Relaxed surfaces of KSe16Sc11 (R-3m)

Miller indices refer to the conventional cell with roughly a = 7.7 Å, c = 42.4 Å. A slab's termination, or an adsorbate's site, needn't be the most stable one. Unless it was free, the lattice is the bulk crystal's, which may come from another functional.

A (0001) slab (2 K, 22 Sc and 32 Se atoms), relaxed in r2SCAN:
56
Lattice="7.728 0 0 0 13.3852 0 0 0 29.9605" pbc="T T F"
K 0 13.38 8.076
Se 0 2.217 10.325
Se 3.864 2.213 10.293
Se 1.949 5.587 10.296
Se 5.779 5.587 10.296
Se 0 8.943 10.285
Se 3.864 8.911 10.298
Se 1.927 12.275 10.327
Se 5.801 12.275 10.327
Sc 1.964 1.138 11.731
Sc 5.764 1.138 11.731
Sc 3.864 4.448 11.661
Sc 0 4.497 11.668
Sc 1.916 7.815 11.654
Sc 5.812 7.815 11.654
Sc 0 11.114 11.724
Sc 3.864 11.119 11.697
Se 1.913 3.364 13.401
Se 5.815 3.364 13.401
Se 0 6.682 13.4
Se 3.864 6.697 13.4
Se 1.95 10.043 13.412
Se 5.778 10.043 13.412
Se 0 13.382 13.409
Se 3.864 13.354 13.413
Sc 0 2.231 14.98
Sc 1.926 5.575 14.971
Sc 5.802 5.575 14.971
Sc 3.864 8.923 14.98
Sc 1.926 12.272 14.99
Sc 5.802 12.272 14.99
Se 3.864 4.493 16.547
Se 1.95 7.804 16.549
Se 5.778 7.804 16.549
Se 1.913 1.098 16.56
Se 5.815 1.098 16.56
Se 0 4.465 16.551
Se 0 11.165 16.56
Se 3.864 11.15 16.561
Sc 1.964 3.323 18.229
Sc 5.764 3.323 18.229
Sc 0 6.733 18.236
Sc 3.864 0.014 18.299
Sc 3.864 6.728 18.264
Sc 1.916 10.032 18.307
Sc 5.812 10.032 18.307
Sc 0 13.35 18.292
Se 0 2.244 19.636
Se 1.927 5.572 19.633
Se 5.801 5.572 19.633
Se 3.864 2.249 19.667
Se 0 8.904 19.676
Se 3.864 8.936 19.662
Se 1.949 12.26 19.664
Se 5.779 12.26 19.664
K 0 4.467 21.885

A (10-11) slab (4 K, 44 Sc and 64 Se atoms), relaxed in r2SCAN:
112
Lattice="15.0759 0 0 3.9614 14.9396 0 0 0 28.7874" pbc="T T F"
Se 8.081 13.85 7.531
Se 3.503 2.977 8.148
Se 5.533 10.613 8.139
Se 4.244 6.866 8.319
Sc 10.509 13.207 8.266
Se 9.709 3.432 8.727
Se 10.694 7.142 8.72
Se 11.643 10.926 8.657
Se 12.623 14.627 8.664
Sc 7.206 11.976 9.345
Sc 4.285 0.967 9.355
Sc 4.923 4.682 9.402
Sc 5.919 8.428 9.393
Sc 10.76 1.214 9.674
Sc 11.737 4.88 9.671
Sc 12.71 8.551 9.659
Sc 13.754 12.347 9.704
Se 7.293 6.059 10.228
Se 14.86 10.032 10.223
Se 15.865 13.807 10.239
Se 6.383 2.317 10.297
Se 12.93 2.576 10.301
Se 13.913 6.29 10.286
Se 8.368 9.762 10.277
Se 9.411 13.495 10.581
K 17.053 7.467 10.797
Sc 8.494 3.789 11.036
Sc 9.466 7.436 11.027
K 15.004 0.026 11.117
Sc 7.563 0.037 11.199
Sc 10.518 11.16 11.191
Se 3.04 1.149 11.677
Se 6.037 12.432 11.667
Se 3.967 4.935 11.818
Se 4.968 8.688 11.81
Se 9.708 1.471 12.033
Se 11.674 8.849 12.022
Se 10.644 5.174 12.058
Se 12.683 12.625 12.079
Sc 4.96 2.674 12.72
Sc 5.982 6.409 12.7
Sc 6.966 10.153 12.69
Sc 12.045 2.83 12.819
Sc 13.045 6.513 12.808
Sc 14.065 10.279 12.789
Sc 7.961 13.879 12.79
Sc 15.023 13.984 12.8
Se 7.274 4.035 13.51
Se 8.291 7.825 13.499
Se 6.297 0.374 13.597
Se 15.055 8.001 13.618
Se 9.258 11.493 13.586
Se 16.079 11.732 13.592
Se 13.042 0.539 13.654
Se 14.041 4.267 13.656
Sc 8.521 1.73 14.398
Sc 10.516 9.212 14.389
Se 4.996 6.675 15.131
Se 5.995 10.403 15.133
Se 3.983 2.941 15.169
Se 12.741 10.568 15.19
Se 6.92 14.149 15.195
Se 13.741 14.388 15.201
Se 10.746 3.117 15.289
Se 11.763 6.907 15.278
Sc 4.972 0.663 15.998
Sc 5.992 4.429 15.979
Sc 6.992 8.112 15.968
Sc 7.975 11.898 15.987
Sc 15.037 12.003 15.997
Sc 12.071 0.789 16.097
Sc 13.056 4.533 16.088
Sc 14.077 8.268 16.067
Se 8.393 5.768 16.729
Se 10.316 13.257 16.708
Se 7.363 2.093 16.765
Se 9.329 9.471 16.754
Se 14.069 2.254 16.977
Se 15.071 6.007 16.969
Se 15.998 9.793 17.111
Se 16.962 13.449 17.121
Sc 11.475 10.905 17.588
Sc 12.481 14.722 17.596
K 4.033 10.916 17.671
Sc 9.571 3.506 17.76
Sc 10.543 7.153 17.752
K 1.985 3.475 17.99
Se 13.587 12.387 18.207
Se 10.67 1.181 18.51
Se 5.124 4.652 18.501
Se 6.107 8.366 18.486
Se 12.654 8.625 18.49
Se 7.133 12.075 18.549
Se 4.177 0.91 18.564
Se 11.744 4.883 18.559
Sc 6.328 2.391 19.128
Sc 7.3 6.062 19.116
Sc 8.277 9.729 19.114
Sc 9.245 13.535 19.084
Sc 13.118 2.514 19.395
Sc 14.115 6.261 19.386
Sc 14.753 9.975 19.432
Sc 15.793 13.906 19.443
Se 7.394 0.017 20.131
Se 8.343 3.8 20.068
Se 9.328 7.51 20.06
Se 10.376 11.255 20.124
Se 14.793 4.076 20.468
Sc 12.489 12.675 20.522
Se 13.505 0.329 20.649
Se 15.534 7.965 20.64
Se 14.917 12.032 21.257

A (10-17) slab (3 K, 33 Sc and 48 Se atoms), relaxed in r2SCAN with the first 36 atoms held:
84
Lattice="7.728 0 0 -3.864 21.2424 0 0 0 29.2384" pbc="T T F"
Sc 0 10.799 12.149
Sc 3.864 10.762 12.143
Se 0 1.498 12.318
Se 3.864 1.474 12.317
Se 1.917 9.011 12.384
Se 5.811 9.011 12.384
Sc -1.959 20.982 12.602
Sc 1.959 20.982 12.602
Se 0 18.989 13.094
Se 3.864 18.974 13.074
K 0 6.482 13.494
Sc -1.932 17.104 13.494
Sc 1.932 17.104 13.494
Se 0 15.233 13.913
Se 3.864 15.218 13.894
Sc -1.905 13.225 14.386
Sc 1.905 13.225 14.386
Se 1.917 3.954 14.603
Se 5.811 3.954 14.603
Se 0 11.467 14.67
Se 3.864 11.49 14.671
Sc 0 2.165 14.839
Sc 3.864 2.202 14.844
Se 1.953 0.219 15.368
Se 5.775 0.219 15.368
Sc 0 19.564 15.762
Se -1.911 17.666 16.157
Se 1.911 17.666 16.157
Sc 0 15.682 16.68
Sc 3.864 15.719 16.686
Se 0 6.394 16.854
Se 3.864 6.418 16.855
Se -1.947 13.931 16.921
Se 1.947 13.931 16.921
Sc 1.959 4.659 17.139
Sc 5.769 4.659 17.139
Se 3.864 17.633 7.746
Se 0 17.658 7.767
Se 0 13.964 8.188
Se 3.864 14.02 8.422
Sc -1.919 15.986 8.365
Sc 1.919 15.986 8.365
K 3.864 1.638 9.18
Sc -1.915 12.304 9.15
Sc 1.915 12.304 9.15
Se 0 10.397 9.265
Se 3.864 10.435 9.278
Se 3.864 6.761 9.381
Se 0 6.677 9.761
Sc 1.928 8.302 9.869
Sc 5.8 8.302 9.869
Se -1.917 20.286 10.026
Se 1.917 20.286 10.026
Sc 0 18.475 10.304
Sc 3.864 18.538 10.275
Se -1.938 16.554 10.879
Se 1.938 16.554 10.879
Sc 3.864 14.678 11.197
Se -1.943 12.775 11.666
Se 1.943 12.775 11.666
Se 0 2.614 17.579
Se 3.864 2.613 17.591
Sc 1.963 0.764 18.022
Sc 5.765 0.764 18.022
K 3.864 10.924 18.161
Se 3.864 20.089 18.326
Se 0 20.087 18.387
Sc -1.946 18.072 18.97
Sc 1.946 18.072 18.97
Se 3.864 16.349 19.237
Se 0 16.38 19.23
Sc 3.864 7.011 19.431
Sc 0 7.055 19.387
Se 1.961 8.661 19.691
Se 5.767 8.661 19.691
Se 1.878 5.002 19.884
Se 5.85 5.002 19.884
Sc 0 3.264 20.113
Se 1.873 1.321 20.692
Se 5.855 1.321 20.692
Sc 3.864 20.617 20.899
Sc 0 20.681 20.927
Se -1.907 18.966 21.474
Se 1.907 18.966 21.474

A (20-25) slab (4 K, 44 Sc and 64 Se atoms), relaxed in r2SCAN with the first 43 atoms held:
112
Lattice="7.728 0 0 -3.864 30.8856 0 0 0 28.9876" pbc="T T F"
Se 0 13.377 12.121
Se 3.864 13.356 12.11
Se -1.947 28.81 12.097
Se 1.947 28.81 12.097
Sc 1.959 15.06 12.63
Sc 5.769 15.06 12.63
Sc 0 30.489 12.652
Sc 3.864 30.519 12.673
Se 1.953 1.614 13.056
Se 5.775 1.614 13.056
Se 0 17.065 13.066
Se 3.864 17.071 13.091
Sc 3.864 3.492 13.538
Sc -1.932 18.934 13.538
Sc 1.932 18.934 13.538
Se 1.953 5.369 14.021
Se 5.775 5.369 14.021
Se 0 20.798 13.986
Se 3.864 20.804 14.011
Sc 0 7.349 14.404
Sc 3.864 7.38 14.425
Sc -1.905 22.809 14.447
Sc 1.905 22.809 14.447
Se 1.917 9.059 14.98
Se 5.811 9.059 14.98
Se 0 24.512 14.967
Se 3.864 24.492 14.956
K 0 11.817 15.099
Se 1.917 14.576 15.217
Se 5.811 14.576 15.217
Se 0 30.028 15.242
Se 3.864 30.008 15.231
Sc 1.905 0.826 15.751
Sc 5.823 0.826 15.751
Sc 0 16.285 15.794
Sc 3.864 16.254 15.773
Se 0 2.836 16.211
Se 3.864 2.831 16.187
Se -1.953 18.266 16.176
Se 1.953 18.266 16.176
Sc 1.932 4.7 16.659
Sc 5.796 4.7 16.659
Sc 3.864 20.143 16.659
Se 1.927 3.096 7.844
Se 5.801 3.096 7.844
Sc 0 4.846 8.444
Sc 3.864 4.836 8.405
Se 0 27.963 8.533
Se 1.961 12.574 8.577
Se 5.767 12.574 8.577
Se 1.946 6.657 8.725
Se 5.782 6.657 8.725
Se 3.864 27.816 8.721
K 3.864 9.917 9.045
Sc 3.864 13.953 9.533
Sc -1.925 29.222 9.514
Sc 1.925 29.222 9.514
Sc 0 13.889 9.553
Se 0 0.446 9.946
Se 3.864 0.468 9.964
Se -1.881 15.945 9.996
Se 1.881 15.945 9.996
Sc 1.911 2.257 10.304
Sc 5.817 2.257 10.304
Sc 0 17.622 10.528
Se 3.864 4.161 10.948
Se -1.87 19.618 10.86
Se 1.87 19.618 10.86
Se 0 4.163 10.99
Sc 1.902 6.25 11.341
Sc 5.826 6.25 11.341
Sc 3.864 21.374 11.511
Sc 0 21.47 11.466
K 3.864 26.048 11.657
Se 0 7.931 11.825
Se -1.957 23.206 11.766
Se 1.957 23.206 11.766
Se 3.864 7.903 11.854
Se 0 6.487 16.88
Se 3.864 6.524 17.138
Se -1.931 22.033 17.069
Se 1.931 22.033 17.069
Sc 0 24.03 17.548
Sc 3.864 24.044 17.539
Sc 2.025 8.422 17.564
Sc 5.703 8.422 17.564
Se -1.935 25.719 18.108
Se 1.935 25.719 18.108
Se 0 15.899 18.44
Se 1.95 0.51 18.471
Se 5.778 0.51 18.471
Se 3.864 9.886 18.45
Se 3.864 15.917 18.464
K 0 28.5 18.553
Sc 0 2.243 18.734
Sc 3.864 2.321 18.705
Sc -1.922 17.645 18.664
Sc 1.922 17.645 18.664
Se 1.904 4.131 19.388
Se 5.824 4.131 19.388
Sc 0 5.898 19.386
Se 0 8.543 19.44
Se 3.864 19.466 19.452
Sc -1.916 21.328 19.53
Sc 1.916 21.328 19.53
Se 0 19.413 19.684
Se 3.864 23.049 20.248
Se 0 23.079 20.282
Sc -1.933 25.22 20.679
Sc 1.933 25.22 20.679
Se 0 26.633 21.479
Se 3.864 26.408 21.744

A (10-11) slab (2 K, 22 Sc and 32 Se atoms), relaxed in r2SCAN with the first 21 atoms held:
56
Lattice="7.728 0 0 -3.864 14.5723 0 0 0 28.0701" pbc="T T F"
Se 1.917 2.669 11.793
Se 5.811 2.669 11.793
Se 0 9.011 11.923
Se 3.864 9.011 11.948
Sc 0 4.215 12.723
Sc 3.864 4.19 12.695
Sc -1.905 10.876 12.804
Sc 1.905 10.876 12.804
Se 1.953 6.068 13.52
Se 5.775 6.068 13.52
Se 0 12.429 13.676
Se 3.864 12.411 13.661
Sc 3.864 7.798 14.394
Se 0 3.168 15.111
Se 3.864 3.186 15.126
Se -1.953 9.529 15.267
Se 1.953 9.529 15.267
Sc 1.905 4.721 15.984
Sc 5.823 4.721 15.984
Sc 0 11.381 16.065
Sc 3.864 11.407 16.092
Se 0 4.143 7.543
Se 3.864 2.608 8.231
Sc 0 6.715 8.174
Se -1.904 8.445 8.543
Se 1.904 8.445 8.543
Sc 2.019 3.853 9.408
Sc 5.709 3.853 9.408
Sc 0 10.144 9.596
Sc 3.864 10.059 9.604
Se 3.864 5.608 10.226
Se -1.951 11.788 10.22
Se 1.951 11.788 10.22
Se 0 5.606 10.493
Sc 1.954 7.306 11.086
Sc 5.774 7.306 11.086
K 3.864 14.5 11.224
Se 3.864 6.649 16.81
Se 0 6.662 16.769
Se -1.924 12.975 16.906
Se 1.924 12.975 16.906
Sc -1.912 8.381 17.83
Sc 1.912 8.381 17.83
K 3.864 1.009 17.925
Se 1.936 3.773 18.462
Se 5.792 3.773 18.462
Se 3.864 10.062 18.544
Se 0 10.079 18.563
Sc 0 5.481 19.129
Sc 3.864 5.477 19.167
Sc -1.942 12.081 19.367
Sc 1.942 12.081 19.367
Se 1.929 7.063 20.071
Se 5.799 7.063 20.071
Se 0 13.294 20.426
Se 3.864 13.145 20.558
